Relaxed structures from a DFT study of Si2H6 adsorbed on Ir(111) precovered with 3.1 acac per nm²

They can include metastable forms and reference structures, such as a clean host or a free molecule. Learned potentials proposed many of the starting structures, and made any amorphous part.

A slab (C25H41Ir150O10Si2), relaxed in rev-vdW-DF2 with the first 100 atoms held:
228
Lattice="13.643 0 0 -6.8215 11.8152 0 0 0 32.5" pbc="T T F"
Ir 1.364 0.788 6
Ir 4.093 0.788 6
Ir 6.821 0.788 6
Ir 9.55 0.788 6
Ir 12.279 0.788 6
Ir 0 3.151 6
Ir 2.729 3.151 6
Ir 5.457 3.151 6
Ir 8.186 3.151 6
Ir 10.914 3.151 6
Ir -1.364 5.514 6
Ir 1.364 5.514 6
Ir 4.093 5.514 6
Ir 6.822 5.514 6
Ir 9.55 5.514 6
Ir -2.729 7.877 6
Ir 0 7.877 6
Ir 2.729 7.877 6
Ir 5.457 7.877 6
Ir 8.186 7.877 6
Ir -4.093 10.24 6
Ir -1.364 10.24 6
Ir 1.364 10.24 6
Ir 4.093 10.24 6
Ir 6.822 10.24 6
Ir 0 0 8.228
Ir 2.729 0 8.228
Ir 5.457 0 8.228
Ir 8.186 0 8.228
Ir 10.914 0 8.228
Ir -1.364 2.363 8.228
Ir 1.364 2.363 8.228
Ir 4.093 2.363 8.228
Ir 6.822 2.363 8.228
Ir 9.55 2.363 8.228
Ir -2.729 4.726 8.228
Ir 0 4.726 8.228
Ir 2.729 4.726 8.228
Ir 5.457 4.726 8.228
Ir 8.186 4.726 8.228
Ir -4.093 7.089 8.228
Ir -1.364 7.089 8.228
Ir 1.364 7.089 8.228
Ir 4.093 7.089 8.228
Ir 6.821 7.089 8.228
Ir -5.457 9.452 8.228
Ir -2.729 9.452 8.228
Ir 0 9.452 8.228
Ir 2.729 9.452 8.228
Ir 5.457 9.452 8.228
Ir 0 1.575 10.456
Ir 2.729 1.575 10.456
Ir 5.457 1.575 10.456
Ir 8.186 1.575 10.456
Ir 10.914 1.575 10.456
Ir -1.364 3.938 10.456
Ir 1.364 3.938 10.456
Ir 4.093 3.938 10.456
Ir 6.822 3.938 10.456
Ir 9.55 3.938 10.456
Ir -2.729 6.301 10.456
Ir 0 6.301 10.456
Ir 2.729 6.301 10.456
Ir 5.457 6.301 10.456
Ir 8.186 6.301 10.456
Ir -4.093 8.665 10.456
Ir -1.364 8.665 10.456
Ir 1.364 8.665 10.456
Ir 4.093 8.665 10.456
Ir 6.821 8.665 10.456
Ir -5.457 11.027 10.456
Ir -2.729 11.027 10.456
Ir 0 11.027 10.456
Ir 2.729 11.027 10.456
Ir 5.457 11.027 10.456
Ir 1.364 0.788 12.684
Ir 4.093 0.788 12.684
Ir 6.821 0.788 12.684
Ir 9.55 0.788 12.684
Ir 12.279 0.788 12.684
Ir 0 3.151 12.684
Ir 2.729 3.151 12.684
Ir 5.457 3.151 12.684
Ir 8.186 3.151 12.684
Ir 10.914 3.151 12.684
Ir -1.364 5.514 12.684
Ir 1.364 5.514 12.684
Ir 4.093 5.514 12.684
Ir 6.822 5.514 12.684
Ir 9.55 5.514 12.684
Ir -2.729 7.877 12.684
Ir 0 7.877 12.684
Ir 2.729 7.877 12.684
Ir 5.457 7.877 12.684
Ir 8.186 7.877 12.684
Ir -4.093 10.24 12.684
Ir -1.364 10.24 12.684
Ir 1.364 10.24 12.684
Ir 4.093 10.24 12.684
Ir 6.822 10.24 12.684
Ir 5.46 0.018 14.895
Ir 8.196 0.011 14.903
Ir 10.904 0.008 14.925
Ir 1.344 2.354 14.883
Ir 4.096 2.372 14.906
Ir 6.816 2.374 14.928
Ir 9.551 2.358 14.907
Ir 12.274 2.355 14.905
Ir -2.72 4.744 14.915
Ir 0.009 4.739 14.894
Ir 2.73 4.726 14.911
Ir 5.453 4.723 14.906
Ir 8.177 4.725 14.893
Ir -4.085 7.103 14.909
Ir -1.363 7.089 14.931
Ir 1.361 7.088 14.896
Ir 4.067 7.087 14.928
Ir 6.817 7.124 14.915
Ir -2.732 9.442 14.903
Ir -0.015 9.445 14.898
Ir 5.43 9.44 14.94
Ir 2.723 9.466 14.921
Ir 8.174 9.462 14.946
Ir -4.113 11.807 14.886
Ir 6.809 11.809 14.9
Ir 2.727 1.573 17.033
Ir 8.176 6.283 17.048
Ir -0.019 11.015 17.038
Ir -2.709 11.053 17.041
Ir 5.461 1.543 17.128
Ir 8.193 1.579 17.135
Ir 10.942 1.604 17.098
Ir -1.327 3.928 17.073
Ir 1.345 3.883 17.056
Ir 6.858 3.955 17.114
Ir 9.56 3.974 17.056
Ir 2.744 6.214 17.095
Ir -2.698 6.267 17.144
Ir 5.479 6.318 17.053
Ir -4.087 8.649 17.14
Ir 4.055 8.63 17.135
Ir -1.351 8.664 17.1
Ir 1.346 8.681 17.096
Ir 6.81 8.656 17.149
Ir 2.726 11.038 17.115
Ir 5.45 11.024 17.091
Ir -5.388 11.052 17.097
Ir 0.012 1.532 17.234
Ir 4.101 3.91 17.162
Ir 0.051 6.297 17.201
C 0.138 0.463 19.148
O 2.23 6.015 19.067
C 1.017 6.693 19.13
C 1.333 8.216 19.127
C 5.786 11.251 19.138
O -5.498 11.556 19.084
O 10.765 1.805 19.244
C 8.369 1.532 19.295
O 5.244 1.568 19.276
C 4.236 3.754 19.304
O 6.611 4.211 19.283
O -3.021 6.325 19.296
C -3.939 8.556 19.29
O 3.74 8.59 19.256
O -1.553 8.905 19.257
O 6.649 8.973 19.267
O 2.441 11.109 19.282
C 5.423 4.617 19.53
C 9.625 2.255 19.578
H 0.526 8.751 19.644
C -2.713 9.333 19.561
H 4.903 11.677 19.637
C 8.425 0.131 19.727
H 7.515 2.058 19.73
H -4.804 9.055 19.734
C 4.509 2.413 19.843
H 3.343 4.207 19.756
C -3.81 7.175 19.784
C 2.627 8.466 19.819
C 6.197 10 19.827
H 5.973 6.643 20.046
H 0.962 2.203 20.116
H -0.035 5.107 20.139
H 4.222 6.261 20.207
H -2.001 11.24 20.21
C 0.151 1.477 20.28
H -0.803 2.018 20.321
H 10.428 4.094 20.331
C 5.24 5.875 20.331
C 0.144 6.187 20.261
H -0.821 6.708 20.268
H -3.789 11.046 20.291
H 8.627 3.975 20.383
C -2.82 10.547 20.431
C 9.572 3.43 20.505
H 8.119 6.267 20.638
H 0.249 10.551 20.648
C 0.734 11.511 20.876
C 9.033 6.777 20.992
H 6.795 0.448 21.108
H 2.919 1.757 21.092
C 3.971 2.075 21.203
H 0.649 6.356 21.233
H 0.319 0.967 21.252
C 2.64 8.459 21.324
C 6.165 9.97 21.331
H 5.392 5.616 21.399
H 9.617 3.048 21.544
H -2.74 10.218 21.487
H 9.598 6.063 21.606
H 8.731 7.648 21.588
H 4.532 1.249 21.657
H 2.748 7.41 21.654
H 1.697 8.837 21.737
H 6.13 8.937 21.702
H 3.49 9.031 21.713
H 7.093 10.446 21.695
H 5.323 10.556 21.724
H 1.377 11.367 21.763
H 3.977 2.955 21.862
H 1.699 4.035 21.936
H -1.803 5.111 22.51
H 12.016 2.71 22.852
Si -1.18 4.045 23.349
Si 1.158 4.2 23.314
H 1.596 5.53 23.841
H 1.75 3.14 24.19
H -1.666 4.207 24.754

A slab (C25H41Ir150O10Si2), relaxed in rev-vdW-DF2 with the first 100 atoms held:
228
Lattice="13.643 0 0 -6.8215 11.8152 0 0 0 32.5" pbc="T T F"
Ir 1.364 0.788 6
Ir 4.093 0.788 6
Ir 6.821 0.788 6
Ir 9.55 0.788 6
Ir 12.279 0.788 6
Ir 0 3.151 6
Ir 2.729 3.151 6
Ir 5.457 3.151 6
Ir 8.186 3.151 6
Ir 10.914 3.151 6
Ir -1.364 5.514 6
Ir 1.364 5.514 6
Ir 4.093 5.514 6
Ir 6.822 5.514 6
Ir 9.55 5.514 6
Ir -2.729 7.877 6
Ir 0 7.877 6
Ir 2.729 7.877 6
Ir 5.457 7.877 6
Ir 8.186 7.877 6
Ir -4.093 10.24 6
Ir -1.364 10.24 6
Ir 1.364 10.24 6
Ir 4.093 10.24 6
Ir 6.822 10.24 6
Ir 0 0 8.228
Ir 2.729 0 8.228
Ir 5.457 0 8.228
Ir 8.186 0 8.228
Ir 10.914 0 8.228
Ir -1.364 2.363 8.228
Ir 1.364 2.363 8.228
Ir 4.093 2.363 8.228
Ir 6.822 2.363 8.228
Ir 9.55 2.363 8.228
Ir -2.729 4.726 8.228
Ir 0 4.726 8.228
Ir 2.729 4.726 8.228
Ir 5.457 4.726 8.228
Ir 8.186 4.726 8.228
Ir -4.093 7.089 8.228
Ir -1.364 7.089 8.228
Ir 1.364 7.089 8.228
Ir 4.093 7.089 8.228
Ir 6.821 7.089 8.228
Ir -5.457 9.452 8.228
Ir -2.729 9.452 8.228
Ir 0 9.452 8.228
Ir 2.729 9.452 8.228
Ir 5.457 9.452 8.228
Ir 0 1.575 10.456
Ir 2.729 1.575 10.456
Ir 5.457 1.575 10.456
Ir 8.186 1.575 10.456
Ir 10.914 1.575 10.456
Ir -1.364 3.938 10.456
Ir 1.364 3.938 10.456
Ir 4.093 3.938 10.456
Ir 6.822 3.938 10.456
Ir 9.55 3.938 10.456
Ir -2.729 6.301 10.456
Ir 0 6.301 10.456
Ir 2.729 6.301 10.456
Ir 5.457 6.301 10.456
Ir 8.186 6.301 10.456
Ir -4.093 8.665 10.456
Ir -1.364 8.665 10.456
Ir 1.364 8.665 10.456
Ir 4.093 8.665 10.456
Ir 6.821 8.665 10.456
Ir -5.457 11.027 10.456
Ir -2.729 11.027 10.456
Ir 0 11.027 10.456
Ir 2.729 11.027 10.456
Ir 5.457 11.027 10.456
Ir 1.364 0.788 12.684
Ir 4.093 0.788 12.684
Ir 6.821 0.788 12.684
Ir 9.55 0.788 12.684
Ir 12.279 0.788 12.684
Ir 0 3.151 12.684
Ir 2.729 3.151 12.684
Ir 5.457 3.151 12.684
Ir 8.186 3.151 12.684
Ir 10.914 3.151 12.684
Ir -1.364 5.514 12.684
Ir 1.364 5.514 12.684
Ir 4.093 5.514 12.684
Ir 6.822 5.514 12.684
Ir 9.55 5.514 12.684
Ir -2.729 7.877 12.684
Ir 0 7.877 12.684
Ir 2.729 7.877 12.684
Ir 5.457 7.877 12.684
Ir 8.186 7.877 12.684
Ir -4.093 10.24 12.684
Ir -1.364 10.24 12.684
Ir 1.364 10.24 12.684
Ir 4.093 10.24 12.684
Ir 6.822 10.24 12.684
Ir 5.46 0.019 14.897
Ir 8.196 0.011 14.903
Ir 10.903 0.007 14.925
Ir 1.343 2.354 14.882
Ir 4.096 2.372 14.905
Ir 6.817 2.374 14.928
Ir 9.551 2.358 14.907
Ir 12.274 2.355 14.904
Ir -2.719 4.745 14.915
Ir 0.008 4.739 14.893
Ir 2.729 4.727 14.908
Ir 5.454 4.724 14.906
Ir 8.178 4.726 14.893
Ir -4.084 7.104 14.91
Ir -1.362 7.089 14.932
Ir 1.361 7.088 14.897
Ir 4.069 7.088 14.926
Ir 6.818 7.124 14.915
Ir -2.732 9.442 14.904
Ir -0.014 9.445 14.9
Ir 5.43 9.44 14.94
Ir 2.721 9.466 14.923
Ir 8.175 9.463 14.947
Ir -4.113 11.807 14.886
Ir 6.809 11.809 14.899
Ir 2.726 1.575 17.032
Ir 8.178 6.283 17.049
Ir -0.019 11.016 17.041
Ir -2.709 11.055 17.041
Ir 5.461 1.545 17.131
Ir 8.192 1.58 17.135
Ir 10.941 1.604 17.097
Ir -1.327 3.928 17.071
Ir 1.346 3.883 17.054
Ir 6.859 3.955 17.113
Ir 9.56 3.974 17.056
Ir 2.747 6.216 17.088
Ir -2.696 6.267 17.144
Ir 5.48 6.318 17.053
Ir -4.086 8.649 17.143
Ir 4.054 8.63 17.135
Ir -1.35 8.664 17.102
Ir 1.344 8.68 17.103
Ir 6.811 8.657 17.149
Ir 2.725 11.038 17.114
Ir 5.449 11.024 17.09
Ir -5.389 11.054 17.098
Ir 0.009 1.533 17.232
Ir 4.103 3.912 17.151
Ir 0.054 6.295 17.205
C 0.126 0.469 19.148
O 2.254 6.016 19.058
C 1.031 6.672 19.134
C 1.329 8.2 19.137
C 5.781 11.249 19.136
O -5.507 11.566 19.085
O 10.773 1.809 19.237
C 8.378 1.55 19.294
O 5.224 1.592 19.291
C 4.244 3.79 19.297
O 6.627 4.21 19.287
O -3.006 6.32 19.297
C -3.941 8.543 19.293
O 3.735 8.594 19.255
O -1.558 8.913 19.259
O 6.65 8.975 19.266
O 2.44 11.12 19.282
C 5.445 4.63 19.534
C 9.638 2.255 19.593
C -2.723 9.336 19.553
H 4.894 11.668 19.635
C 8.413 0.142 19.709
H 7.525 2.079 19.728
H 3.356 4.263 19.734
H 0.517 8.725 19.657
H -4.81 9.034 19.74
C 4.467 2.439 19.83
C -3.797 7.165 19.79
C 2.624 8.467 19.822
C 6.2 10.002 19.826
H 0.926 2.222 20.12
H 0.022 5.042 20.108
H 6.02 6.647 20.056
H 4.265 6.287 20.226
H -3.807 11.077 20.185
H -2.013 11.242 20.226
C 0.13 1.481 20.283
H -0.832 2.007 20.331
C 5.279 5.887 20.342
C 0.181 6.119 20.263
H -0.794 6.62 20.299
H 10.455 4.074 20.375
C -2.857 10.566 20.397
H 8.657 3.946 20.476
C 9.607 3.402 20.556
H 0.247 10.538 20.611
H 8.154 6.234 20.66
C 0.688 11.521 20.83
H 2.874 1.564 20.923
H 6.715 0.438 21.009
C 9.059 6.763 21.006
C 3.828 2.075 21.14
H 0.696 6.259 21.235
H 0.311 0.971 21.251
C 2.64 8.479 21.326
C 6.177 9.974 21.33
H 5.435 5.621 21.408
H -2.869 10.256 21.461
H 9.684 2.992 21.583
H 9.641 6.066 21.623
H 8.746 7.634 21.597
H 4.46 1.373 21.7
H 3.607 2.963 21.745
H 2.619 7.431 21.673
H 6.157 8.941 21.703
H 1.746 8.973 21.727
H 3.55 8.957 21.709
H 7.102 10.461 21.688
H 5.331 10.551 21.727
H 1.298 11.43 21.747
H -0.823 8.523 21.929
H -2.709 8.221 23.424
Si -1.243 8.509 23.359
H -1.508 11.68 23.648
H -0.511 7.422 24.076
H 0.675 10.871 24.313
Si -0.79 10.579 24.361
H -1.223 10.582 25.79

A slab (C25H41Ir150O10Si2), relaxed in rev-vdW-DF2 with the first 100 atoms held:
228
Lattice="13.643 0 0 -6.8215 11.8152 0 0 0 32.5" pbc="T T F"
Ir 1.364 0.788 6
Ir 4.093 0.788 6
Ir 6.821 0.788 6
Ir 9.55 0.788 6
Ir 12.279 0.788 6
Ir 0 3.151 6
Ir 2.729 3.151 6
Ir 5.457 3.151 6
Ir 8.186 3.151 6
Ir 10.914 3.151 6
Ir -1.364 5.514 6
Ir 1.364 5.514 6
Ir 4.093 5.514 6
Ir 6.822 5.514 6
Ir 9.55 5.514 6
Ir -2.729 7.877 6
Ir 0 7.877 6
Ir 2.729 7.877 6
Ir 5.457 7.877 6
Ir 8.186 7.877 6
Ir -4.093 10.24 6
Ir -1.364 10.24 6
Ir 1.364 10.24 6
Ir 4.093 10.24 6
Ir 6.822 10.24 6
Ir 0 0 8.228
Ir 2.729 0 8.228
Ir 5.457 0 8.228
Ir 8.186 0 8.228
Ir 10.914 0 8.228
Ir -1.364 2.363 8.228
Ir 1.364 2.363 8.228
Ir 4.093 2.363 8.228
Ir 6.822 2.363 8.228
Ir 9.55 2.363 8.228
Ir -2.729 4.726 8.228
Ir 0 4.726 8.228
Ir 2.729 4.726 8.228
Ir 5.457 4.726 8.228
Ir 8.186 4.726 8.228
Ir -4.093 7.089 8.228
Ir -1.364 7.089 8.228
Ir 1.364 7.089 8.228
Ir 4.093 7.089 8.228
Ir 6.821 7.089 8.228
Ir -5.457 9.452 8.228
Ir -2.729 9.452 8.228
Ir 0 9.452 8.228
Ir 2.729 9.452 8.228
Ir 5.457 9.452 8.228
Ir 0 1.575 10.456
Ir 2.729 1.575 10.456
Ir 5.457 1.575 10.456
Ir 8.186 1.575 10.456
Ir 10.914 1.575 10.456
Ir -1.364 3.938 10.456
Ir 1.364 3.938 10.456
Ir 4.093 3.938 10.456
Ir 6.822 3.938 10.456
Ir 9.55 3.938 10.456
Ir -2.729 6.301 10.456
Ir 0 6.301 10.456
Ir 2.729 6.301 10.456
Ir 5.457 6.301 10.456
Ir 8.186 6.301 10.456
Ir -4.093 8.665 10.456
Ir -1.364 8.665 10.456
Ir 1.364 8.665 10.456
Ir 4.093 8.665 10.456
Ir 6.821 8.665 10.456
Ir -5.457 11.027 10.456
Ir -2.729 11.027 10.456
Ir 0 11.027 10.456
Ir 2.729 11.027 10.456
Ir 5.457 11.027 10.456
Ir 1.364 0.788 12.684
Ir 4.093 0.788 12.684
Ir 6.821 0.788 12.684
Ir 9.55 0.788 12.684
Ir 12.279 0.788 12.684
Ir 0 3.151 12.684
Ir 2.729 3.151 12.684
Ir 5.457 3.151 12.684
Ir 8.186 3.151 12.684
Ir 10.914 3.151 12.684
Ir -1.364 5.514 12.684
Ir 1.364 5.514 12.684
Ir 4.093 5.514 12.684
Ir 6.822 5.514 12.684
Ir 9.55 5.514 12.684
Ir -2.729 7.877 12.684
Ir 0 7.877 12.684
Ir 2.729 7.877 12.684
Ir 5.457 7.877 12.684
Ir 8.186 7.877 12.684
Ir -4.093 10.24 12.684
Ir -1.364 10.24 12.684
Ir 1.364 10.24 12.684
Ir 4.093 10.24 12.684
Ir 6.822 10.24 12.684
Ir 5.461 0.019 14.895
Ir 8.195 0.01 14.903
Ir 10.903 0.007 14.925
Ir 1.343 2.354 14.882
Ir 4.096 2.372 14.905
Ir 6.817 2.375 14.929
Ir 9.55 2.357 14.907
Ir 12.273 2.354 14.905
Ir -2.72 4.744 14.913
Ir 0.008 4.738 14.893
Ir 2.73 4.726 14.908
Ir 5.454 4.723 14.906
Ir 8.178 4.726 14.893
Ir -4.083 7.104 14.911
Ir -1.361 7.089 14.929
Ir 1.361 7.088 14.895
Ir 4.069 7.088 14.925
Ir 6.819 7.125 14.914
Ir -2.732 9.441 14.907
Ir -0.015 9.444 14.9
Ir 5.43 9.441 14.94
Ir 2.721 9.466 14.922
Ir 8.175 9.463 14.948
Ir -4.113 11.807 14.886
Ir 6.808 11.809 14.899
Ir 2.726 1.574 17.033
Ir 8.176 6.283 17.049
Ir -0.02 11.015 17.041
Ir -2.708 11.057 17.039
Ir 5.462 1.546 17.13
Ir 8.193 1.58 17.137
Ir 10.938 1.604 17.098
Ir -1.328 3.927 17.072
Ir 1.346 3.882 17.053
Ir 6.859 3.956 17.116
Ir 9.559 3.974 17.054
Ir 2.748 6.215 17.086
Ir -2.692 6.264 17.14
Ir 5.48 6.319 17.052
Ir 4.054 8.63 17.135
Ir -4.088 8.651 17.145
Ir -1.353 8.661 17.104
Ir 1.344 8.68 17.1
Ir 6.809 8.659 17.149
Ir 2.725 11.037 17.113
Ir 5.449 11.025 17.089
Ir -5.389 11.054 17.101
Ir 0.009 1.534 17.232
Ir 4.103 3.912 17.153
Ir 0.054 6.295 17.201
C 0.126 0.472 19.149
O 2.253 6.015 19.055
C 1.032 6.674 19.127
C 1.331 8.201 19.132
C 5.779 11.253 19.135
O -5.507 11.57 19.088
O 10.769 1.811 19.233
C 8.374 1.54 19.296
O 5.23 1.587 19.288
C 4.231 3.773 19.3
O 6.612 4.205 19.294
O -3.012 6.314 19.3
C -3.942 8.537 19.318
O 3.736 8.593 19.255
O -1.554 8.859 19.266
O 6.646 8.978 19.266
O 2.438 11.111 19.281
C 5.427 4.618 19.535
C 9.637 2.228 19.626
C -2.712 9.3 19.561
H 4.893 11.673 19.633
C 8.407 0.128 19.708
H 7.521 2.066 19.733
H 3.339 4.241 19.736
C -3.88 7.13 19.724
H 0.517 8.725 19.652
H -4.808 9.048 19.746
C 4.458 2.421 19.825
C 2.624 8.466 19.82
C 6.193 10.005 19.826
H 5.967 6.654 20.03
H 0.921 2.226 20.123
H 0.02 5.047 20.106
H -2.016 11.252 20.095
H 4.222 6.256 20.222
H -3.797 11.03 20.233
C 0.125 1.485 20.284
H -0.837 2.01 20.328
C 5.246 5.881 20.331
H 8.133 5.891 20.297
C 0.179 6.126 20.254
H -0.797 6.627 20.28
H 10.351 4.105 20.366
C -2.816 10.556 20.37
C 9.627 3.325 20.646
H 0.239 10.521 20.605
H 8.625 3.754 20.757
C 8.799 6.635 20.765
C 0.681 11.503 20.827
H 2.866 1.515 20.892
H 6.708 0.419 21.006
C 3.809 2.04 21.125
H 0.695 6.274 21.224
H 8.197 7.446 21.19
H 0.305 0.975 21.252
C 2.638 8.471 21.325
C 6.162 9.975 21.33
H 5.423 5.63 21.397
H -2.702 10.282 21.437
H 9.941 2.895 21.616
H 9.357 6.12 21.563
H 4.445 1.344 21.688
H 3.567 2.921 21.733
H 2.696 7.421 21.664
H 1.711 8.894 21.732
H 6.106 8.943 21.702
H 3.512 9.009 21.71
H 7.102 10.429 21.693
H 5.333 10.578 21.724
H 1.288 11.405 21.745
H -1.781 4.878 22.315
H -0.756 8.506 22.275
H -3.064 8.225 22.951
Si -1.647 7.919 23.32
Si -1.347 5.604 23.541
H 0.087 5.289 23.82
H -1.356 8.596 24.621
H -2.165 5.122 24.697

A slab (C25H41Ir150O10Si2), relaxed in rev-vdW-DF2 with the first 100 atoms held:
228
Lattice="13.643 0 0 -6.8215 11.8152 0 0 0 32.5" pbc="T T F"
Ir 1.364 0.788 6
Ir 4.093 0.788 6
Ir 6.822 0.788 6
Ir 9.55 0.788 6
Ir 12.279 0.788 6
Ir 0 3.151 6
Ir 2.729 3.151 6
Ir 5.457 3.151 6
Ir 8.186 3.151 6
Ir 10.914 3.151 6
Ir -1.364 5.514 6
Ir 1.364 5.514 6
Ir 4.093 5.514 6
Ir 6.822 5.514 6
Ir 9.55 5.514 6
Ir -2.729 7.877 6
Ir 0 7.877 6
Ir 2.729 7.877 6
Ir 5.457 7.877 6
Ir 8.186 7.877 6
Ir -4.093 10.24 6
Ir -1.364 10.24 6
Ir 1.364 10.24 6
Ir 4.093 10.24 6
Ir 6.822 10.24 6
Ir 0 0 8.228
Ir 2.729 0 8.228
Ir 5.457 0 8.228
Ir 8.186 0 8.228
Ir 10.914 0 8.228
Ir -1.364 2.363 8.228
Ir 1.364 2.363 8.228
Ir 4.093 2.363 8.228
Ir 6.822 2.363 8.228
Ir 9.55 2.363 8.228
Ir -2.729 4.726 8.228
Ir 0 4.726 8.228
Ir 2.729 4.726 8.228
Ir 5.457 4.726 8.228
Ir 8.186 4.726 8.228
Ir -4.093 7.089 8.228
Ir -1.364 7.089 8.228
Ir 1.364 7.089 8.228
Ir 4.093 7.089 8.228
Ir 6.822 7.089 8.228
Ir -5.457 9.452 8.228
Ir -2.729 9.452 8.228
Ir 0 9.452 8.228
Ir 2.729 9.452 8.228
Ir 5.457 9.452 8.228
Ir 0 1.575 10.456
Ir 2.729 1.575 10.456
Ir 5.457 1.575 10.456
Ir 8.186 1.575 10.456
Ir 10.914 1.575 10.456
Ir -1.364 3.938 10.456
Ir 1.364 3.938 10.456
Ir 4.093 3.938 10.456
Ir 6.822 3.938 10.456
Ir 9.55 3.938 10.456
Ir -2.729 6.301 10.456
Ir 0 6.301 10.456
Ir 2.729 6.301 10.456
Ir 5.457 6.301 10.456
Ir 8.186 6.301 10.456
Ir -4.093 8.664 10.456
Ir -1.364 8.664 10.456
Ir 1.364 8.664 10.456
Ir 4.093 8.664 10.456
Ir 6.822 8.664 10.456
Ir -5.457 11.028 10.456
Ir -2.729 11.028 10.456
Ir 0 11.028 10.456
Ir 2.729 11.028 10.456
Ir 5.457 11.028 10.456
Ir 1.364 0.788 12.684
Ir 4.093 0.788 12.684
Ir 6.822 0.788 12.684
Ir 9.55 0.788 12.684
Ir 12.279 0.788 12.684
Ir 0 3.151 12.684
Ir 2.729 3.151 12.684
Ir 5.457 3.151 12.684
Ir 8.186 3.151 12.684
Ir 10.914 3.151 12.684
Ir -1.364 5.514 12.684
Ir 1.364 5.514 12.684
Ir 4.093 5.514 12.684
Ir 6.822 5.514 12.684
Ir 9.55 5.514 12.684
Ir -2.729 7.877 12.684
Ir 0 7.877 12.684
Ir 2.729 7.877 12.684
Ir 5.457 7.877 12.684
Ir 8.186 7.877 12.684
Ir -4.093 10.24 12.684
Ir -1.364 10.24 12.684
Ir 1.364 10.24 12.684
Ir 4.093 10.24 12.684
Ir 6.822 10.24 12.684
Ir 5.46 0.018 14.895
Ir 8.196 0.011 14.903
Ir 10.904 0.008 14.926
Ir 1.344 2.354 14.883
Ir 4.096 2.372 14.906
Ir 6.816 2.374 14.929
Ir 9.551 2.358 14.908
Ir 12.274 2.355 14.905
Ir -2.719 4.744 14.915
Ir 0.009 4.739 14.894
Ir 2.73 4.726 14.911
Ir 5.453 4.723 14.906
Ir 8.177 4.725 14.894
Ir -4.085 7.103 14.909
Ir -1.363 7.089 14.931
Ir 1.361 7.088 14.896
Ir 4.068 7.087 14.928
Ir 6.817 7.124 14.915
Ir -2.732 9.442 14.903
Ir -0.014 9.445 14.898
Ir 5.43 9.441 14.941
Ir 2.723 9.466 14.922
Ir 8.175 9.463 14.946
Ir -4.113 11.807 14.886
Ir 6.809 11.809 14.9
Ir 2.727 1.574 17.033
Ir 8.176 6.283 17.049
Ir -0.019 11.015 17.038
Ir -2.709 11.053 17.041
Ir 5.461 1.544 17.128
Ir 8.193 1.58 17.136
Ir 10.943 1.604 17.098
Ir -1.327 3.928 17.073
Ir 1.345 3.883 17.056
Ir 6.858 3.955 17.114
Ir 9.56 3.974 17.056
Ir 2.744 6.215 17.095
Ir -2.699 6.267 17.145
Ir 5.479 6.318 17.053
Ir -4.086 8.649 17.141
Ir 4.055 8.631 17.135
Ir -1.351 8.665 17.1
Ir 1.347 8.681 17.096
Ir 6.811 8.657 17.149
Ir 2.726 11.039 17.115
Ir 5.45 11.025 17.092
Ir -5.388 11.052 17.097
Ir 0.012 1.532 17.234
Ir 4.101 3.911 17.162
Ir 0.052 6.298 17.202
C 0.138 0.464 19.148
O 2.231 6.016 19.067
C 1.018 6.694 19.13
C 1.335 8.217 19.128
C 5.787 11.251 19.138
O -5.498 11.558 19.084
O 10.765 1.806 19.244
C 8.369 1.534 19.295
O 5.243 1.57 19.276
C 4.237 3.757 19.304
O 6.613 4.21 19.281
O -3.017 6.325 19.295
C -3.937 8.555 19.288
O 3.741 8.591 19.255
O -1.552 8.909 19.256
O 6.65 8.974 19.267
O 2.441 11.111 19.283
C 5.426 4.618 19.528
C 9.624 2.259 19.575
H 0.528 8.752 19.645
C -2.713 9.337 19.558
H 4.904 11.676 19.638
C 8.424 0.133 19.726
H 7.515 2.061 19.73
H -4.803 9.052 19.736
C 4.508 2.415 19.843
H 3.345 4.211 19.756
C -3.797 7.178 19.791
C 2.628 8.468 19.819
C 6.199 10.001 19.828
H 5.981 6.642 20.043
H 0.96 2.205 20.116
H -0.035 5.109 20.139
H 4.229 6.266 20.208
H -2.004 11.245 20.208
C 0.15 1.479 20.28
H -0.805 2.019 20.321
H 10.433 4.096 20.324
C 5.246 5.877 20.329
C 0.145 6.188 20.262
H -0.819 6.711 20.271
H -3.791 11.049 20.29
H 8.631 3.99 20.362
C -2.821 10.551 20.429
C 9.571 3.44 20.495
H 0.247 10.552 20.645
H 8.122 6.334 20.689
C 0.731 11.513 20.873
C 9.071 6.793 21.02
H 6.789 0.449 21.103
H 2.915 1.759 21.087
C 3.966 2.077 21.202
H 0.652 6.355 21.233
H 0.319 0.97 21.251
C 2.642 8.46 21.324
C 6.17 9.971 21.331
H 5.4 5.616 21.398
H 9.605 3.063 21.537
H -2.74 10.221 21.485
H 9.622 6.045 21.603
H 8.828 7.668 21.638
H 4.526 1.25 21.656
H 2.741 7.41 21.654
H 1.702 8.846 21.737
H 6.142 8.939 21.704
H 3.498 9.025 21.713
H 7.096 10.453 21.693
H 5.326 10.553 21.725
H 1.371 11.371 21.762
H 3.972 2.956 21.861
H 1.699 4.034 21.942
H -1.802 5.105 22.507
H 12.015 2.704 22.852
Si -1.182 4.04 23.349
Si 1.156 4.194 23.319
H 1.592 5.523 23.85
H 1.748 3.133 24.193
H -1.671 4.203 24.753
